Relaxed structures from a DFT study of the etch step *PtCl3 + *Cl → PtCl4(g) (the Pt is an adatom, and takes Cl from the terrace) on Pt(111) with 3.7 Cl per nm² on its terrace

They can include metastable forms and reference structures, such as a clean host or a free molecule. Learned potentials proposed many of the starting structures, and made any amorphous part.

A slab (Cl7Pt65), relaxed in r2SCAN+rVV10 with the first 32 atoms held:
72
Lattice="11.1024 0 0 -5.5512 9.615 0 0 0 25" pbc="T T F"
Pt 0 1.603 6
Pt 2.776 1.603 6
Pt 5.551 1.603 6
Pt 8.327 1.603 6
Pt -1.388 4.006 6
Pt 1.388 4.006 6
Pt 4.163 4.006 6
Pt 6.939 4.006 6
Pt -2.776 6.41 6
Pt 0 6.41 6
Pt 2.776 6.41 6
Pt 5.551 6.41 6
Pt -4.163 8.814 6
Pt -1.388 8.814 6
Pt 1.388 8.814 6
Pt 4.163 8.814 6
Pt 1.388 0.801 8.266
Pt 4.163 0.801 8.266
Pt 6.939 0.801 8.266
Pt 9.715 0.801 8.266
Pt 0 3.205 8.266
Pt 2.776 3.205 8.266
Pt 5.551 3.205 8.266
Pt 8.327 3.205 8.266
Pt -1.388 5.609 8.266
Pt 1.388 5.609 8.266
Pt 4.163 5.609 8.266
Pt 6.939 5.609 8.266
Pt -2.776 8.012 8.266
Pt 0 8.012 8.266
Pt 2.776 8.012 8.266
Pt 5.551 8.012 8.266
Pt 0.015 0.022 10.539
Pt 2.79 0.017 10.485
Pt 8.352 0.027 10.515
Pt 1.391 2.419 10.478
Pt 6.96 2.405 10.483
Pt -2.756 4.833 10.52
Pt 0.005 4.825 10.485
Pt 2.809 4.839 10.497
Pt 5.547 4.816 10.504
Pt -1.365 7.218 10.505
Pt 4.158 7.248 10.518
Pt 6.918 7.208 10.482
Pt -0.004 9.612 10.524
Pt 4.18 2.405 10.584
Pt 1.397 7.226 10.605
Pt -1.378 2.43 10.66
Pt 6.953 4.048 12.746
Pt 1.465 4.103 12.69
Pt -2.799 6.381 12.718
Pt -4.197 8.879 12.7
Pt 2.809 1.699 12.8
Pt 5.534 1.706 12.791
Pt 8.387 1.721 12.848
Pt 4.2 4.084 12.848
Pt 5.575 6.466 12.81
Pt 1.446 8.807 12.801
Pt -1.283 8.883 12.753
Pt 4.177 8.924 12.83
Pt 0.022 1.735 12.874
Pt -1.338 4.076 12.884
Pt 0.132 6.451 12.851
Pt 2.872 6.479 12.9
Cl -2.729 8.082 14.565
Cl 6.929 0.997 14.669
Cl 1.421 1.71 14.815
Cl -0.622 5.254 14.839
Cl 4.228 4.171 15.199
Pt 4.281 6.46 15.158
Cl 4.299 8.748 15.174
Cl 4.558 6.476 17.407

A slab (Cl7Pt65), relaxed in r2SCAN+rVV10 with the first 32 atoms held:
72
Lattice="11.1024 0 0 -5.5512 9.615 0 0 0 25" pbc="T T F"
Pt 0 1.603 6
Pt 2.776 1.603 6
Pt 5.551 1.603 6
Pt 8.327 1.603 6
Pt -1.388 4.006 6
Pt 1.388 4.006 6
Pt 4.163 4.006 6
Pt 6.939 4.006 6
Pt -2.776 6.41 6
Pt 0 6.41 6
Pt 2.776 6.41 6
Pt 5.551 6.41 6
Pt -4.163 8.814 6
Pt -1.388 8.814 6
Pt 1.388 8.814 6
Pt 4.163 8.814 6
Pt 1.388 0.801 8.266
Pt 4.163 0.801 8.266
Pt 6.939 0.801 8.266
Pt 9.715 0.801 8.266
Pt 0 3.205 8.266
Pt 2.776 3.205 8.266
Pt 5.551 3.205 8.266
Pt 8.327 3.205 8.266
Pt -1.388 5.609 8.266
Pt 1.388 5.609 8.266
Pt 4.163 5.609 8.266
Pt 6.939 5.609 8.266
Pt -2.776 8.012 8.266
Pt 0 8.012 8.266
Pt 2.776 8.012 8.266
Pt 5.551 8.012 8.266
Pt 4.191 2.394 10.482
Pt -2.747 4.788 10.486
Pt 0.026 4.805 10.51
Pt 2.788 4.785 10.518
Pt 5.577 4.774 10.501
Pt -4.136 7.223 10.523
Pt 4.153 7.158 10.49
Pt -5.529 9.604 10.489
Pt -2.756 9.595 10.49
Pt 0.016 9.591 10.493
Pt 2.779 9.601 10.485
Pt 9.733 2.341 10.59
Pt 1.402 2.411 10.554
Pt 6.97 2.408 10.585
Pt -1.385 7.183 10.608
Pt 1.389 7.215 10.571
Pt 2.786 1.601 12.701
Pt 5.671 1.569 12.733
Pt 5.58 6.351 12.73
Pt 4.221 8.69 12.7
Pt -1.283 3.941 12.768
Pt 7.073 3.886 12.837
Pt 4.28 3.951 12.795
Pt -2.69 6.324 12.84
Pt -4.146 8.685 12.796
Pt -1.332 8.68 12.782
Pt 1.499 8.674 12.809
Pt 8.485 1.512 12.879
Pt 0.062 1.564 12.872
Pt 1.46 3.963 12.873
Pt 0.071 6.321 12.879
Pt 2.867 6.302 12.874
Cl 4.248 0.658 14.579
Cl 0.716 0.296 14.806
Cl 7.75 0.295 14.807
Cl 7.545 5.225 14.793
Cl 4.16 4.033 15.156
Pt 2.156 5.136 15.163
Cl 0.156 6.256 15.219
Cl 2.137 5.033 17.425

A slab (Cl7Pt65), relaxed in r2SCAN+rVV10 with the first 32 atoms held:
72
Lattice="11.1024 0 0 -5.5512 9.615 0 0 0 25" pbc="T T F"
Pt 0 1.603 6
Pt 2.776 1.603 6
Pt 5.551 1.603 6
Pt 8.327 1.603 6
Pt -1.388 4.006 6
Pt 1.388 4.006 6
Pt 4.163 4.006 6
Pt 6.939 4.006 6
Pt -2.776 6.41 6
Pt 0 6.41 6
Pt 2.776 6.41 6
Pt 5.551 6.41 6
Pt -4.163 8.814 6
Pt -1.388 8.814 6
Pt 1.388 8.814 6
Pt 4.163 8.814 6
Pt 1.388 0.801 8.266
Pt 4.163 0.801 8.266
Pt 6.939 0.801 8.266
Pt 9.715 0.801 8.266
Pt 0 3.205 8.266
Pt 2.776 3.205 8.266
Pt 5.551 3.205 8.266
Pt 8.327 3.205 8.266
Pt -1.388 5.609 8.266
Pt 1.388 5.609 8.266
Pt 4.163 5.609 8.266
Pt 6.939 5.609 8.266
Pt -2.776 8.012 8.266
Pt 0 8.012 8.266
Pt 2.776 8.012 8.266
Pt 5.551 8.012 8.266
Pt 0.012 0.041 10.546
Pt 2.785 0.03 10.492
Pt 5.539 0.016 10.529
Pt 8.357 0.046 10.513
Pt 1.391 2.429 10.485
Pt 6.957 2.416 10.487
Pt -2.759 4.85 10.517
Pt -0.002 4.833 10.482
Pt 2.813 4.843 10.495
Pt 5.545 4.833 10.504
Pt -1.369 7.238 10.506
Pt 6.912 7.228 10.485
Pt 4.158 7.266 10.515
Pt 4.187 2.414 10.602
Pt 1.394 7.217 10.556
Pt -1.388 2.442 10.682
Pt 6.944 4.107 12.737
Pt 1.459 4.15 12.687
Pt -2.808 6.431 12.712
Pt -4.207 8.922 12.708
Pt 2.823 1.744 12.809
Pt 5.561 1.743 12.843
Pt 0.14 6.521 12.832
Pt 5.554 6.52 12.821
Pt -1.272 8.932 12.772
Pt 1.447 8.896 12.75
Pt 4.16 8.992 12.845
Pt 0.014 1.785 12.884
Pt 8.362 1.774 12.897
Pt -1.34 4.131 12.881
Pt 4.194 4.132 12.851
Pt 2.852 6.55 12.874
Cl -2.731 8.141 14.564
Cl 6.937 1.518 14.817
Cl 1.423 1.752 14.813
Cl -0.623 5.31 14.826
Cl 4.198 4.239 15.194
Pt 4.232 6.527 15.154
Cl 4.234 8.815 15.18
Cl 4.399 6.538 17.414

A slab (Cl3Pt64), relaxed in r2SCAN+rVV10 with the first 32 atoms held:
67
Lattice="11.1024 0 0 -5.5512 9.615 0 0 0 25" pbc="T T F"
Pt 0 1.603 6
Pt 2.776 1.603 6
Pt 5.551 1.603 6
Pt 8.327 1.603 6
Pt -1.388 4.006 6
Pt 1.388 4.006 6
Pt 4.163 4.006 6
Pt 6.939 4.006 6
Pt -2.776 6.41 6
Pt 0 6.41 6
Pt 2.776 6.41 6
Pt 5.551 6.41 6
Pt -4.163 8.814 6
Pt -1.388 8.814 6
Pt 1.388 8.814 6
Pt 4.163 8.814 6
Pt 1.388 0.801 8.266
Pt 4.163 0.801 8.266
Pt 6.939 0.801 8.266
Pt 9.715 0.801 8.266
Pt 0 3.205 8.266
Pt 2.776 3.205 8.266
Pt 5.551 3.205 8.266
Pt 8.327 3.205 8.266
Pt -1.388 5.609 8.266
Pt 1.388 5.609 8.266
Pt 4.163 5.609 8.266
Pt 6.939 5.609 8.266
Pt -2.776 8.012 8.266
Pt 0 8.012 8.266
Pt 2.776 8.012 8.266
Pt 5.551 8.012 8.266
Pt -0.005 0.008 10.501
Pt 2.761 0.01 10.504
Pt 5.557 0.011 10.498
Pt 8.331 0.014 10.496
Pt 1.378 2.405 10.501
Pt 6.936 2.408 10.498
Pt -0.011 4.798 10.496
Pt 2.777 4.806 10.493
Pt 5.536 4.818 10.489
Pt 8.322 4.811 10.497
Pt -1.393 7.204 10.497
Pt 1.385 7.209 10.493
Pt 4.165 7.212 10.492
Pt 4.168 2.386 10.591
Pt -4.146 7.221 10.592
Pt 9.698 2.412 10.656
Pt 6.872 4.05 12.733
Pt -1.381 8.817 12.721
Pt 1.394 8.763 12.746
Pt -0.058 1.634 12.819
Pt 2.82 1.679 12.798
Pt 5.497 1.669 12.836
Pt -1.404 4 12.843
Pt 1.396 4.052 12.76
Pt 4.132 4.085 12.832
Pt -2.86 6.433 12.826
Pt 0.059 6.444 12.751
Pt 2.778 6.414 12.816
Pt 5.469 6.402 12.832
Pt -4.204 8.745 12.799
Pt 4.131 8.787 12.763
Pt 8.314 1.615 12.851
Cl 1.373 0.815 14.63
Cl -1.711 5.465 14.73
Cl 6.907 1.279 14.771

A slab (Cl7Pt65), relaxed in r2SCAN+rVV10 with the first 32 atoms held:
72
Lattice="11.1024 0 0 -5.5512 9.615 0 0 0 25" pbc="T T F"
Pt 0 1.603 6
Pt 2.776 1.603 6
Pt 5.551 1.603 6
Pt 8.327 1.603 6
Pt -1.388 4.006 6
Pt 1.388 4.006 6
Pt 4.163 4.006 6
Pt 6.939 4.006 6
Pt -2.776 6.41 6
Pt 0 6.41 6
Pt 2.776 6.41 6
Pt 5.551 6.41 6
Pt -4.163 8.814 6
Pt -1.388 8.814 6
Pt 1.388 8.814 6
Pt 4.163 8.814 6
Pt 1.388 0.801 8.266
Pt 4.163 0.801 8.266
Pt 6.939 0.801 8.266
Pt 9.715 0.801 8.266
Pt 0 3.205 8.266
Pt 2.776 3.205 8.266
Pt 5.551 3.205 8.266
Pt 8.327 3.205 8.266
Pt -1.388 5.609 8.266
Pt 1.388 5.609 8.266
Pt 4.163 5.609 8.266
Pt 6.939 5.609 8.266
Pt -2.776 8.012 8.266
Pt 0 8.012 8.266
Pt 2.776 8.012 8.266
Pt 5.551 8.012 8.266
Pt 2.747 0.059 10.495
Pt 5.496 0.075 10.536
Pt 8.348 0.081 10.481
Pt -1.355 2.48 10.539
Pt 1.36 2.489 10.544
Pt 4.157 2.482 10.474
Pt 6.944 2.473 10.474
Pt -2.749 4.882 10.498
Pt 2.764 4.873 10.472
Pt 5.605 4.876 10.538
Pt -4.204 7.292 10.544
Pt -1.354 7.281 10.526
Pt 1.38 7.289 10.479
Pt 4.177 7.289 10.487
Pt 0.004 0.071 10.657
Pt -0.004 4.877 10.662
Pt 8.307 1.823 12.73
Pt 2.805 1.866 12.742
Pt 4.171 4.215 12.724
Pt -2.77 6.641 12.708
Pt 2.785 6.654 12.672
Pt 1.39 9.108 12.733
Pt 5.569 1.877 12.787
Pt 6.905 4.256 12.816
Pt -1.345 9.14 12.838
Pt -0.005 1.907 12.927
Pt -1.335 4.318 12.885
Pt 1.434 4.28 12.906
Pt 5.558 6.661 12.883
Pt 0.009 6.759 12.905
Pt -4.195 9.112 12.871
Pt 4.143 9.083 12.904
Cl 8.304 4.08 14.784
Cl -2.761 8.843 14.785
Cl 0.042 1.849 15.204
Cl 3.377 8.884 15.248
Cl 2.218 4.409 15.26
Cl 5.078 6.217 15.25
Pt 2.797 6.646 15.307
Cl 0.517 7.084 15.286

A slab (Cl7Pt65), relaxed in r2SCAN+rVV10 with the first 32 atoms held:
72
Lattice="11.1024 0 0 -5.5512 9.615 0 0 0 25" pbc="T T F"
Pt 0 1.603 6
Pt 2.776 1.603 6
Pt 5.551 1.603 6
Pt 8.327 1.603 6
Pt -1.388 4.006 6
Pt 1.388 4.006 6
Pt 4.163 4.006 6
Pt 6.939 4.006 6
Pt -2.776 6.41 6
Pt 0 6.41 6
Pt 2.776 6.41 6
Pt 5.551 6.41 6
Pt -4.163 8.814 6
Pt -1.388 8.814 6
Pt 1.388 8.814 6
Pt 4.163 8.814 6
Pt 1.388 0.801 8.266
Pt 4.163 0.801 8.266
Pt 6.939 0.801 8.266
Pt 9.715 0.801 8.266
Pt 0 3.205 8.266
Pt 2.776 3.205 8.266
Pt 5.551 3.205 8.266
Pt 8.327 3.205 8.266
Pt -1.388 5.609 8.266
Pt 1.388 5.609 8.266
Pt 4.163 5.609 8.266
Pt 6.939 5.609 8.266
Pt -2.776 8.012 8.266
Pt 0 8.012 8.266
Pt 2.776 8.012 8.266
Pt 5.551 8.012 8.266
Pt 8.348 0.033 10.513
Pt -1.357 2.405 10.536
Pt 4.159 2.397 10.466
Pt 6.956 2.403 10.472
Pt -2.749 4.832 10.535
Pt 2.773 4.797 10.464
Pt 5.594 4.796 10.526
Pt -1.369 7.199 10.517
Pt 1.387 7.208 10.468
Pt 4.176 7.223 10.491
Pt 6.919 7.201 10.54
Pt -2.795 9.601 10.483
Pt -0.034 9.603 10.503
Pt 1.373 2.416 10.551
Pt 0.001 4.8 10.641
Pt 5.555 9.601 10.625
Pt 4.167 3.961 12.727
Pt 2.785 6.398 12.673
Pt 1.393 8.84 12.719
Pt 8.318 1.549 12.757
Pt 2.83 1.597 12.755
Pt 5.565 1.624 12.759
Pt -1.273 4.046 12.845
Pt 6.867 4.014 12.771
Pt -2.752 6.344 12.769
Pt -4.215 8.863 12.798
Pt -1.311 8.888 12.774
Pt 0.036 1.636 12.904
Pt 1.486 3.989 12.904
Pt 5.532 6.402 12.856
Pt 0.054 6.47 12.877
Pt 4.136 8.81 12.896
Cl 8.32 3.301 14.619
Cl -2.803 8.029 14.612
Cl 0.177 1.531 15.182
Cl 2.148 4.207 15.29
Cl 5.07 5.919 15.253
Pt 2.805 6.42 15.31
Cl 0.541 6.926 15.276
Cl 3.467 8.636 15.255

A slab (Cl7Pt65), relaxed in r2SCAN+rVV10 with the first 32 atoms held:
72
Lattice="11.1024 0 0 -5.5512 9.615 0 0 0 25" pbc="T T F"
Pt 0 1.603 6
Pt 2.776 1.603 6
Pt 5.551 1.603 6
Pt 8.327 1.603 6
Pt -1.388 4.006 6
Pt 1.388 4.006 6
Pt 4.163 4.006 6
Pt 6.939 4.006 6
Pt -2.776 6.41 6
Pt 0 6.41 6
Pt 2.776 6.41 6
Pt 5.551 6.41 6
Pt -4.163 8.814 6
Pt -1.388 8.814 6
Pt 1.388 8.814 6
Pt 4.163 8.814 6
Pt 1.388 0.801 8.266
Pt 4.163 0.801 8.266
Pt 6.939 0.801 8.266
Pt 9.715 0.801 8.266
Pt 0 3.205 8.266
Pt 2.776 3.205 8.266
Pt 5.551 3.205 8.266
Pt 8.327 3.205 8.266
Pt -1.388 5.609 8.266
Pt 1.388 5.609 8.266
Pt 4.163 5.609 8.266
Pt 6.939 5.609 8.266
Pt -2.776 8.012 8.266
Pt 0 8.012 8.266
Pt 2.776 8.012 8.266
Pt 5.551 8.012 8.266
Pt 2.802 0.012 10.544
Pt 1.377 2.339 10.535
Pt -1.364 2.408 10.516
Pt 4.172 2.374 10.483
Pt 6.958 2.371 10.475
Pt -2.745 4.801 10.479
Pt 0.019 4.805 10.479
Pt 2.795 4.816 10.469
Pt 5.563 4.814 10.472
Pt -1.366 7.224 10.478
Pt 2.785 9.556 10.531
Pt 5.548 9.574 10.495
Pt 5.59 0.01 10.579
Pt -4.143 7.175 10.554
Pt 1.4 7.193 10.583
Pt 4.179 7.209 10.681
Pt 8.346 1.543 12.717
Pt 4.226 3.931 12.665
Pt 7.021 3.947 12.685
Pt 1.441 3.955 12.687
Pt 0.125 1.543 12.809
Pt -1.331 3.861 12.761
Pt -2.765 6.414 12.762
Pt 0.112 6.405 12.755
Pt -4.085 8.772 12.781
Pt -1.342 8.756 12.79
Pt 2.862 1.529 12.898
Pt 5.623 1.535 12.873
Pt 2.861 6.31 12.932
Pt 5.636 6.31 12.93
Pt 4.263 8.699 12.89
Pt 1.467 8.766 12.914
Cl -1.295 5.502 14.6
Cl 10.262 0.5 14.774
Cl 5.859 2.297 15.233
Cl 1.313 8.711 15.188
Cl 2.695 2.214 15.266
Pt 4.241 3.941 15.308
Cl 2.62 5.593 15.271
Cl 5.794 5.667 15.284
